Relaxed structures: Fm-3m CaF2(111) on Fm-3m Mg2Si(111)

4 cells of CaF2(111) on 3 of Mg2Si(111), with [1-10] along [1-21]; the film is strained by +0.9% and +0.9% in the plane and −0.9% along its normal. The learned potential PET-MAD placed the film on the substrate, for up to three pairs of terminations. DFT then relaxed up to 6 Å on each side of the interface, with the rest of the substrate held and the rest of the film rigid, and the same atoms of each slab alone.

The strained slab of Fm-3m CaF2(111) alone (24 Ca and 48 F atoms), relaxed in r2SCAN+rVV10:
72
Lattice="0 7.7426 0 -6.7053 -3.8713 0 0 0 30.24" pbc="T T F"
F -4.481 -1.295 6.572
F -1.129 0.64 6.572
F -4.481 2.576 6.572
F -1.129 4.512 6.572
Ca -3.365 0.641 7.364
Ca -0.012 2.576 7.364
Ca -3.365 4.512 7.364
Ca -0.012 6.448 7.364
F -5.598 -3.231 8.141
F -2.245 -1.295 8.141
F -5.598 0.641 8.141
F -2.245 2.576 8.141
F -3.365 0.642 9.686
F -0.013 2.577 9.686
F -3.365 4.513 9.686
F -0.013 6.449 9.686
Ca -5.601 -3.229 10.456
Ca -2.248 -1.293 10.456
Ca -5.601 0.643 10.456
Ca -2.248 2.578 10.456
F -4.483 -1.293 11.226
F -1.13 0.643 11.226
F -4.483 2.578 11.226
F -1.13 4.514 11.226
F -5.602 -3.228 12.8
F -2.25 -1.292 12.8
F -5.602 0.644 12.8
F -2.25 2.579 12.8
Ca -4.484 -1.292 13.567
Ca -1.132 0.643 13.567
Ca -4.484 2.579 13.567
Ca -1.132 4.515 13.567
F -3.367 0.643 14.334
F -0.014 2.579 14.334
F -3.367 4.515 14.334
F -0.014 6.45 14.334
F -4.485 -1.292 15.906
F -1.132 0.644 15.906
F -4.485 2.579 15.906
F -1.132 4.515 15.906
Ca -3.367 0.643 16.673
Ca -0.014 2.579 16.673
Ca -3.367 4.515 16.673
Ca -0.014 6.451 16.673
F -5.602 -3.228 17.441
F -2.249 -1.292 17.441
F -5.602 0.643 17.441
F -2.249 2.579 17.441
F -3.366 0.643 19.014
F -0.014 2.578 19.014
F -3.366 4.514 19.014
F -0.014 6.45 19.014
Ca -5.605 -3.228 19.785
Ca -2.252 -1.292 19.785
Ca -5.605 0.643 19.785
Ca -2.252 2.579 19.785
F -4.483 -1.293 20.553
F -1.131 0.643 20.553
F -4.483 2.579 20.553
F -1.131 4.514 20.553
F -5.596 -3.226 22.099
F -2.244 -1.29 22.099
F -5.596 0.645 22.099
F -2.244 2.581 22.099
Ca -4.48 -1.292 22.875
Ca -1.128 0.643 22.875
Ca -4.48 2.579 22.875
Ca -1.128 4.515 22.875
F -3.361 0.647 23.668
F -0.008 2.583 23.668
F -3.361 4.518 23.668
F -0.008 6.454 23.668
